Relaxed structures from a DFT study of the reaction Si3H8(g) + H* → SiH3* + Si2H6(g) (exchange with a surface group; the molecule's Si atom gives one of its own H atoms to the leaving group, and takes the surface's) at a surface Si atom on H-covered Si(001)-2×1

They can include metastable forms and reference structures, such as a clean host or a free molecule. Learned potentials proposed many of the starting structures, and made any amorphous part.

A slab (H56Si115), relaxed in r2SCAN+rVV10 with the first 64 atoms held:
171
Lattice="15.3748 0 0 0 15.3748 0 0 0 27.5" pbc="T T F"
H 1.922 0.789 6
H 5.766 0.789 6
H 9.609 0.789 6
H 13.453 0.789 6
H 1.922 3.055 6
H 5.766 3.055 6
H 9.609 3.055 6
H 13.453 3.055 6
H 1.922 4.633 6
H 5.766 4.633 6
H 9.609 4.633 6
H 13.453 4.633 6
H 1.922 6.899 6
H 5.766 6.899 6
H 9.609 6.899 6
H 13.453 6.899 6
H 1.922 8.476 6
H 5.766 8.476 6
H 9.609 8.476 6
H 13.453 8.476 6
H 1.922 10.742 6
H 5.766 10.742 6
H 9.609 10.742 6
H 13.453 10.742 6
H 1.922 12.32 6
H 5.766 12.32 6
H 9.609 12.32 6
H 13.453 12.32 6
H 1.922 14.586 6
H 5.766 14.586 6
H 9.609 14.586 6
H 13.453 14.586 6
Si 1.922 1.922 6.968
Si 5.766 1.922 6.968
Si 9.609 1.922 6.968
Si 13.453 1.922 6.968
Si 1.922 5.766 6.968
Si 5.766 5.766 6.968
Si 9.609 5.766 6.968
Si 13.453 5.766 6.968
Si 1.922 9.609 6.968
Si 5.766 9.609 6.968
Si 9.609 9.609 6.968
Si 13.453 9.609 6.968
Si 1.922 13.453 6.968
Si 5.766 13.453 6.968
Si 9.609 13.453 6.968
Si 13.453 13.453 6.968
Si 0 1.922 8.327
Si 3.844 1.922 8.327
Si 7.687 1.922 8.327
Si 11.531 1.922 8.327
Si 0 5.766 8.327
Si 3.844 5.766 8.327
Si 7.687 5.766 8.327
Si 11.531 5.766 8.327
Si 0 9.609 8.327
Si 3.844 9.609 8.327
Si 7.687 9.609 8.327
Si 11.531 9.609 8.327
Si 0 13.453 8.327
Si 3.844 13.453 8.327
Si 7.687 13.453 8.327
Si 11.531 13.453 8.327
Si 3.877 0 9.684
Si 7.654 0 9.684
Si 11.564 0 9.683
Si 15.342 0 9.684
Si 3.877 3.844 9.685
Si 7.653 3.844 9.685
Si 11.564 3.842 9.681
Si 15.344 3.843 9.683
Si 3.877 7.687 9.685
Si 7.654 7.688 9.686
Si 11.563 7.688 9.684
Si 15.343 7.687 9.684
Si 3.877 11.531 9.685
Si 7.653 11.531 9.685
Si 11.563 11.531 9.682
Si 15.343 11.532 9.682
Si 1.922 0.001 10.958
Si 9.61 0.001 10.957
Si 1.923 3.844 10.958
Si 9.609 3.842 10.955
Si 1.923 7.688 10.961
Si 9.609 7.688 10.96
Si 1.923 11.531 10.958
Si 9.609 11.531 10.957
Si 5.765 0.001 11.127
Si 13.453 0 11.125
Si 5.765 3.846 11.13
Si 13.453 3.84 11.119
Si 5.765 7.688 11.13
Si 13.453 7.688 11.123
Si 5.765 11.528 11.13
Si 13.453 11.535 11.12
Si 1.922 1.922 12.275
Si 9.609 1.922 12.274
Si 1.924 5.764 12.276
Si 9.611 5.762 12.271
Si 1.923 9.611 12.276
Si 9.608 9.611 12.276
Si 1.922 13.453 12.274
Si 9.611 13.454 12.271
Si 5.765 1.923 12.53
Si 13.453 1.921 12.526
Si 5.763 5.768 12.536
Si 13.454 5.76 12.516
Si 5.764 9.606 12.538
Si 13.452 9.615 12.517
Si 5.764 13.453 12.528
Si 13.453 13.453 12.526
Si 0.108 1.922 13.766
Si 3.733 1.923 13.77
Si 7.798 1.922 13.769
Si 11.423 1.921 13.766
Si 0.103 5.76 13.759
Si 3.731 5.765 13.779
Si 7.8 5.76 13.768
Si 11.429 5.759 13.757
Si 0.102 9.615 13.759
Si 3.731 9.611 13.779
Si 7.798 9.61 13.777
Si 11.428 9.616 13.761
Si 0.108 13.454 13.766
Si 3.733 13.453 13.769
Si 7.798 13.455 13.762
Si 11.422 13.453 13.767
Si 0.716 0 14.986
Si 3.124 0 14.988
Si 8.406 -0.001 14.986
Si 10.814 0 14.986
Si 0.713 3.844 14.986
Si 3.121 3.842 14.994
Si 8.41 3.842 14.991
Si 10.818 3.843 14.986
Si 0.688 7.688 14.973
Si 3.089 7.688 14.98
Si 8.444 7.681 14.964
Si 10.843 7.687 14.972
Si 0.712 11.532 14.986
Si 3.12 11.535 14.993
Si 8.408 11.538 14.984
Si 10.816 11.532 14.989
H 5.811 9.45 16.318
H 0.179 0 16.379
H 3.659 0 16.382
H 11.35 0 16.38
H 0.172 3.845 16.378
H 3.652 3.837 16.389
H 7.876 3.84 16.385
H 11.357 3.846 16.378
H 5.762 6.043 16.372
H 0.158 7.688 16.369
H 3.568 7.693 16.395
H 7.959 7.661 16.375
H 11.366 7.686 16.371
H 0.172 11.531 16.378
H 3.651 11.542 16.389
H 11.351 11.532 16.383
H 7.864 11.563 16.374
H 7.87 15.37 16.38
Si 5.857 8.951 17.723
Si 5.828 6.6 17.751
H 8.988 9.494 18.036
H 7.059 6.074 18.399
H 4.644 9.467 18.416
H 4.65 6.106 18.51
Si 7.755 9.783 18.814
H 7.663 11.25 19.025
H 7.875 9.125 20.142

A slab (H56Si115), relaxed in r2SCAN+rVV10 with the first 64 atoms held:
171
Lattice="15.3748 0 0 0 15.3748 0 0 0 27.5" pbc="T T F"
H 1.922 0.789 6
H 5.766 0.789 6
H 9.609 0.789 6
H 13.453 0.789 6
H 1.922 3.055 6
H 5.766 3.055 6
H 9.609 3.055 6
H 13.453 3.055 6
H 1.922 4.633 6
H 5.766 4.633 6
H 9.609 4.633 6
H 13.453 4.633 6
H 1.922 6.899 6
H 5.766 6.899 6
H 9.609 6.899 6
H 13.453 6.899 6
H 1.922 8.476 6
H 5.766 8.476 6
H 9.609 8.476 6
H 13.453 8.476 6
H 1.922 10.742 6
H 5.766 10.742 6
H 9.609 10.742 6
H 13.453 10.742 6
H 1.922 12.32 6
H 5.766 12.32 6
H 9.609 12.32 6
H 13.453 12.32 6
H 1.922 14.586 6
H 5.766 14.586 6
H 9.609 14.586 6
H 13.453 14.586 6
Si 1.922 1.922 6.968
Si 5.766 1.922 6.968
Si 9.609 1.922 6.968
Si 13.453 1.922 6.968
Si 1.922 5.766 6.968
Si 5.766 5.766 6.968
Si 9.609 5.766 6.968
Si 13.453 5.766 6.968
Si 1.922 9.609 6.968
Si 5.766 9.609 6.968
Si 9.609 9.609 6.968
Si 13.453 9.609 6.968
Si 1.922 13.453 6.968
Si 5.766 13.453 6.968
Si 9.609 13.453 6.968
Si 13.453 13.453 6.968
Si 0 1.922 8.327
Si 3.844 1.922 8.327
Si 7.687 1.922 8.327
Si 11.531 1.922 8.327
Si 0 5.766 8.327
Si 3.844 5.766 8.327
Si 7.687 5.766 8.327
Si 11.531 5.766 8.327
Si 0 9.609 8.327
Si 3.844 9.609 8.327
Si 7.687 9.609 8.327
Si 11.531 9.609 8.327
Si 0 13.453 8.327
Si 3.844 13.453 8.327
Si 7.687 13.453 8.327
Si 11.531 13.453 8.327
Si 3.877 0 9.685
Si 7.654 0 9.684
Si 11.564 0 9.684
Si 15.342 0 9.684
Si 3.878 3.844 9.685
Si 7.653 3.844 9.685
Si 11.562 3.843 9.683
Si 15.343 3.843 9.682
Si 3.877 7.687 9.686
Si 7.654 7.687 9.685
Si 11.562 7.687 9.684
Si 15.343 7.687 9.684
Si 3.878 11.531 9.685
Si 7.654 11.531 9.685
Si 11.562 11.532 9.682
Si 15.342 11.532 9.681
Si 1.921 0 10.957
Si 9.609 0 10.959
Si 1.922 3.843 10.957
Si 9.608 3.843 10.958
Si 1.922 7.687 10.96
Si 9.608 7.687 10.961
Si 1.921 11.533 10.955
Si 9.608 11.531 10.958
Si 5.766 0 11.127
Si 13.453 0 11.125
Si 5.766 3.847 11.131
Si 13.453 3.839 11.12
Si 5.766 7.687 11.13
Si 13.453 7.687 11.123
Si 5.766 11.529 11.13
Si 13.453 11.535 11.119
Si 1.92 1.922 12.272
Si 9.609 1.922 12.274
Si 1.923 5.763 12.275
Si 9.608 5.764 12.276
Si 1.92 9.613 12.271
Si 9.608 9.611 12.275
Si 1.921 13.453 12.274
Si 9.609 13.453 12.275
Si 5.767 1.922 12.529
Si 13.453 1.921 12.526
Si 5.767 5.769 12.537
Si 13.453 5.759 12.517
Si 5.767 9.607 12.535
Si 13.453 9.615 12.516
Si 5.766 13.452 12.53
Si 13.453 13.454 12.526
Si 0.109 1.922 13.767
Si 3.733 1.921 13.764
Si 7.798 1.923 13.77
Si 11.423 1.921 13.766
Si 0.103 5.759 13.76
Si 3.733 5.764 13.775
Si 7.8 5.765 13.779
Si 11.429 5.759 13.759
Si 0.102 9.615 13.758
Si 3.731 9.614 13.767
Si 7.8 9.61 13.777
Si 11.429 9.615 13.759
Si 0.108 13.453 13.767
Si 3.733 13.453 13.768
Si 7.798 13.452 13.77
Si 11.423 13.453 13.767
Si 0.717 0 14.987
Si 3.125 0.001 14.987
Si 8.406 0 14.988
Si 10.815 0 14.987
Si 0.715 3.843 14.989
Si 3.122 3.839 14.988
Si 8.41 3.842 14.995
Si 10.818 3.843 14.987
Si 0.689 7.687 14.972
Si 3.087 7.693 14.963
Si 8.443 7.688 14.978
Si 10.843 7.687 14.972
Si 0.714 11.531 14.986
Si 3.122 11.533 14.99
Si 8.409 11.533 14.993
Si 10.817 11.531 14.987
H 5.754 9.326 16.287
H 0.181 0 16.381
H 3.661 0.003 16.38
H 7.872 0 16.382
H 11.351 0.001 16.38
H 0.181 3.845 16.384
H 3.663 3.819 16.379
H 7.878 3.836 16.39
H 11.359 3.845 16.379
H 5.735 5.931 16.353
H 0.169 7.688 16.372
H 3.572 7.707 16.374
H 7.968 7.687 16.393
H 11.369 7.686 16.369
H 0.178 11.527 16.38
H 3.655 11.536 16.384
H 7.878 11.537 16.388
H 11.355 11.528 16.38
Si 5.697 6.474 17.742
Si 5.701 8.825 17.687
H 2.573 5.942 18.13
H 4.469 9.364 18.321
H 6.925 5.996 18.436
H 6.88 9.363 18.416
Si 3.824 5.649 18.878
H 3.922 4.181 19.083
H 3.738 6.306 20.21

A slab (H56Si115), relaxed in r2SCAN+rVV10 with the first 64 atoms held:
171
Lattice="15.3748 0 0 0 15.3748 0 0 0 27.5" pbc="T T F"
H 1.922 0.789 6
H 5.766 0.789 6
H 9.609 0.789 6
H 13.453 0.789 6
H 1.922 3.055 6
H 5.766 3.055 6
H 9.609 3.055 6
H 13.453 3.055 6
H 1.922 4.633 6
H 5.766 4.633 6
H 9.609 4.633 6
H 13.453 4.633 6
H 1.922 6.899 6
H 5.766 6.899 6
H 9.609 6.899 6
H 13.453 6.899 6
H 1.922 8.476 6
H 5.766 8.476 6
H 9.609 8.476 6
H 13.453 8.476 6
H 1.922 10.742 6
H 5.766 10.742 6
H 9.609 10.742 6
H 13.453 10.742 6
H 1.922 12.32 6
H 5.766 12.32 6
H 9.609 12.32 6
H 13.453 12.32 6
H 1.922 14.586 6
H 5.766 14.586 6
H 9.609 14.586 6
H 13.453 14.586 6
Si 1.922 1.922 6.968
Si 5.766 1.922 6.968
Si 9.609 1.922 6.968
Si 13.453 1.922 6.968
Si 1.922 5.766 6.968
Si 5.766 5.766 6.968
Si 9.609 5.766 6.968
Si 13.453 5.766 6.968
Si 1.922 9.609 6.968
Si 5.766 9.609 6.968
Si 9.609 9.609 6.968
Si 13.453 9.609 6.968
Si 1.922 13.453 6.968
Si 5.766 13.453 6.968
Si 9.609 13.453 6.968
Si 13.453 13.453 6.968
Si 0 1.922 8.327
Si 3.844 1.922 8.327
Si 7.687 1.922 8.327
Si 11.531 1.922 8.327
Si 0 5.766 8.327
Si 3.844 5.766 8.327
Si 7.687 5.766 8.327
Si 11.531 5.766 8.327
Si 0 9.609 8.327
Si 3.844 9.609 8.327
Si 7.687 9.609 8.327
Si 11.531 9.609 8.327
Si 0 13.453 8.327
Si 3.844 13.453 8.327
Si 7.687 13.453 8.327
Si 11.531 13.453 8.327
Si 3.876 0 9.683
Si 7.654 0.001 9.683
Si 11.565 0 9.683
Si 15.342 0 9.684
Si 3.876 3.843 9.682
Si 7.655 3.843 9.682
Si 11.565 3.843 9.683
Si 15.342 3.843 9.683
Si 3.876 7.688 9.684
Si 7.656 7.688 9.684
Si 11.564 7.688 9.686
Si 15.341 7.688 9.685
Si 3.876 11.53 9.684
Si 7.656 11.53 9.684
Si 11.564 11.53 9.686
Si 15.341 11.53 9.686
Si 1.922 0 10.958
Si 9.61 0.002 10.955
Si 1.922 3.842 10.956
Si 9.61 3.842 10.954
Si 1.921 7.689 10.959
Si 9.61 7.691 10.961
Si 1.921 11.53 10.959
Si 9.61 11.528 10.961
Si 5.765 0.001 11.123
Si 13.454 0 11.126
Si 5.766 3.841 11.121
Si 13.453 3.844 11.126
Si 5.766 7.688 11.125
Si 13.452 7.69 11.13
Si 5.766 11.531 11.124
Si 13.452 11.527 11.131
Si 1.922 1.922 12.273
Si 9.61 1.922 12.273
Si 1.924 5.763 12.27
Si 9.61 5.763 12.267
Si 1.918 9.609 12.279
Si 9.61 9.609 12.286
Si 1.923 13.453 12.273
Si 9.61 13.455 12.268
Si 5.766 1.922 12.526
Si 13.453 1.922 12.528
Si 5.765 5.762 12.518
Si 13.454 5.766 12.527
Si 5.767 9.611 12.527
Si 13.451 9.607 12.541
Si 5.765 13.454 12.523
Si 13.454 13.452 12.527
Si 0.11 1.921 13.768
Si 3.735 1.921 13.766
Si 7.796 1.922 13.766
Si 11.421 1.922 13.768
Si 0.113 5.762 13.763
Si 3.739 5.761 13.76
Si 7.794 5.76 13.755
Si 11.42 5.763 13.763
Si 0.11 9.608 13.782
Si 3.737 9.611 13.764
Si 7.793 9.611 13.777
Si 11.42 9.607 13.788
Si 0.111 13.453 13.767
Si 3.736 13.453 13.766
Si 7.796 13.457 13.758
Si 11.42 13.455 13.762
Si 0.719 -0.001 14.987
Si 3.127 0 14.986
Si 8.404 -0.001 14.984
Si 10.812 0 14.985
Si 0.72 3.844 14.986
Si 3.129 3.844 14.985
Si 8.403 3.845 14.983
Si 10.811 3.845 14.986
Si 0.737 7.679 14.981
Si 3.141 7.684 14.979
Si 8.39 7.676 14.984
Si 10.798 7.675 14.988
Si 0.723 11.535 14.991
Si 3.131 11.531 14.987
Si 8.397 11.542 14.988
Si 10.806 11.541 14.989
H 0.184 -0.001 16.381
H 3.664 0.001 16.38
H 11.348 -0.001 16.379
H 0.184 3.847 16.38
H 3.665 3.846 16.378
H 7.867 3.851 16.377
H 11.346 3.851 16.38
H 7.842 7.649 16.372
H 11.323 7.648 16.386
H 0.231 7.651 16.384
H 3.673 7.682 16.374
H 13.417 9.5 16.445
H 3.669 11.532 16.38
H 0.196 11.553 16.387
H 7.85 11.568 16.376
H 11.346 11.57 16.381
H 7.867 15.37 16.377
H 9.496 9.666 17.219
Si 13.593 9.155 17.881
H 13.511 7.68 18.03
H 14.944 9.602 18.309
Si 9.805 9.347 18.636
H 9.753 7.872 18.8
H 11.97 11.62 19.064
Si 11.93 10.14 19.194
H 8.756 9.961 19.491
H 12.205 9.801 20.618

A slab (H50Si113), relaxed in r2SCAN+rVV10 with the first 64 atoms held:
163
Lattice="15.3748 0 0 0 15.3748 0 0 0 27.5" pbc="T T F"
H 1.922 0.789 6
H 5.766 0.789 6
H 9.609 0.789 6
H 13.453 0.789 6
H 1.922 3.055 6
H 5.766 3.055 6
H 9.609 3.055 6
H 13.453 3.055 6
H 1.922 4.633 6
H 5.766 4.633 6
H 9.609 4.633 6
H 13.453 4.633 6
H 1.922 6.899 6
H 5.766 6.899 6
H 9.609 6.899 6
H 13.453 6.899 6
H 1.922 8.476 6
H 5.766 8.476 6
H 9.609 8.476 6
H 13.453 8.476 6
H 1.922 10.742 6
H 5.766 10.742 6
H 9.609 10.742 6
H 13.453 10.742 6
H 1.922 12.32 6
H 5.766 12.32 6
H 9.609 12.32 6
H 13.453 12.32 6
H 1.922 14.586 6
H 5.766 14.586 6
H 9.609 14.586 6
H 13.453 14.586 6
Si 1.922 1.922 6.968
Si 5.766 1.922 6.968
Si 9.609 1.922 6.968
Si 13.453 1.922 6.968
Si 1.922 5.766 6.968
Si 5.766 5.766 6.968
Si 9.609 5.766 6.968
Si 13.453 5.766 6.968
Si 1.922 9.609 6.968
Si 5.766 9.609 6.968
Si 9.609 9.609 6.968
Si 13.453 9.609 6.968
Si 1.922 13.453 6.968
Si 5.766 13.453 6.968
Si 9.609 13.453 6.968
Si 13.453 13.453 6.968
Si 0 1.922 8.327
Si 3.844 1.922 8.327
Si 7.687 1.922 8.327
Si 11.531 1.922 8.327
Si 0 5.766 8.327
Si 3.844 5.766 8.327
Si 7.687 5.766 8.327
Si 11.531 5.766 8.327
Si 0 9.609 8.327
Si 3.844 9.609 8.327
Si 7.687 9.609 8.327
Si 11.531 9.609 8.327
Si 0 13.453 8.327
Si 3.844 13.453 8.327
Si 7.687 13.453 8.327
Si 11.531 13.453 8.327
Si 3.876 0 9.684
Si 7.655 0 9.684
Si 11.564 0 9.684
Si 15.342 0 9.684
Si 3.877 3.844 9.684
Si 7.655 3.844 9.684
Si 11.566 3.843 9.682
Si 15.343 3.844 9.684
Si 3.876 7.687 9.684
Si 7.654 7.688 9.684
Si 11.563 7.688 9.684
Si 15.342 7.687 9.684
Si 3.876 11.531 9.684
Si 7.654 11.531 9.684
Si 11.564 11.531 9.683
Si 15.342 11.531 9.684
Si 1.922 0 10.958
Si 9.609 0 10.958
Si 1.923 3.844 10.958
Si 9.611 3.841 10.955
Si 1.922 7.687 10.959
Si 9.609 7.687 10.959
Si 1.922 11.531 10.958
Si 9.609 11.531 10.957
Si 5.765 0 11.125
Si 13.452 0 11.126
Si 5.766 3.845 11.127
Si 13.453 3.843 11.125
Si 5.765 7.688 11.126
Si 13.452 7.687 11.126
Si 5.765 11.53 11.127
Si 13.452 11.532 11.125
Si 1.922 1.922 12.274
Si 9.61 1.922 12.274
Si 1.923 5.766 12.275
Si 9.612 5.762 12.269
Si 1.921 9.61 12.274
Si 9.607 9.61 12.274
Si 1.921 13.453 12.274
Si 9.609 13.452 12.273
Si 5.765 1.922 12.527
Si 13.452 1.922 12.528
Si 5.766 5.767 12.529
Si 13.453 5.764 12.526
Si 5.764 9.608 12.529
Si 13.451 9.61 12.526
Si 5.765 13.453 12.527
Si 13.452 13.453 12.528
Si 0.11 1.922 13.768
Si 3.734 1.922 13.768
Si 7.796 1.922 13.766
Si 11.421 1.922 13.769
Si 0.108 5.764 13.766
Si 3.735 5.767 13.771
Si 7.802 5.766 13.76
Si 11.421 5.763 13.766
Si 0.107 9.61 13.766
Si 3.733 9.609 13.769
Si 7.796 9.608 13.769
Si 11.42 9.612 13.766
Si 0.109 13.453 13.768
Si 3.734 13.453 13.768
Si 7.796 13.453 13.766
Si 11.42 13.453 13.769
Si 0.718 0 14.987
Si 3.126 0 14.987
Si 8.404 0 14.986
Si 10.812 0 14.987
Si 0.718 3.844 14.987
Si 3.126 3.844 14.988
Si 8.402 3.845 14.986
Si 10.811 3.844 14.989
Si 0.712 7.688 14.984
Si 3.119 7.689 14.989
Si 8.403 7.684 14.993
Si 10.811 7.688 14.979
Si 0.717 11.531 14.987
Si 3.125 11.532 14.988
Si 8.402 11.532 14.988
Si 10.811 11.531 14.989
H 0.182 0 16.381
H 3.661 0.001 16.381
H 7.868 0 16.38
H 11.347 -0.001 16.382
H 0.182 3.844 16.381
H 3.661 3.843 16.382
H 7.862 3.844 16.378
H 11.347 3.845 16.382
H 0.177 7.687 16.378
H 3.641 7.692 16.387
H 11.342 7.687 16.375
H 0.181 11.53 16.381
H 3.661 11.532 16.382
H 7.866 11.54 16.382
H 11.347 11.53 16.383
H 6.149 7.334 17.204
Si 7.611 7.602 17.19
H 8.303 6.51 17.922
H 7.869 8.886 17.893
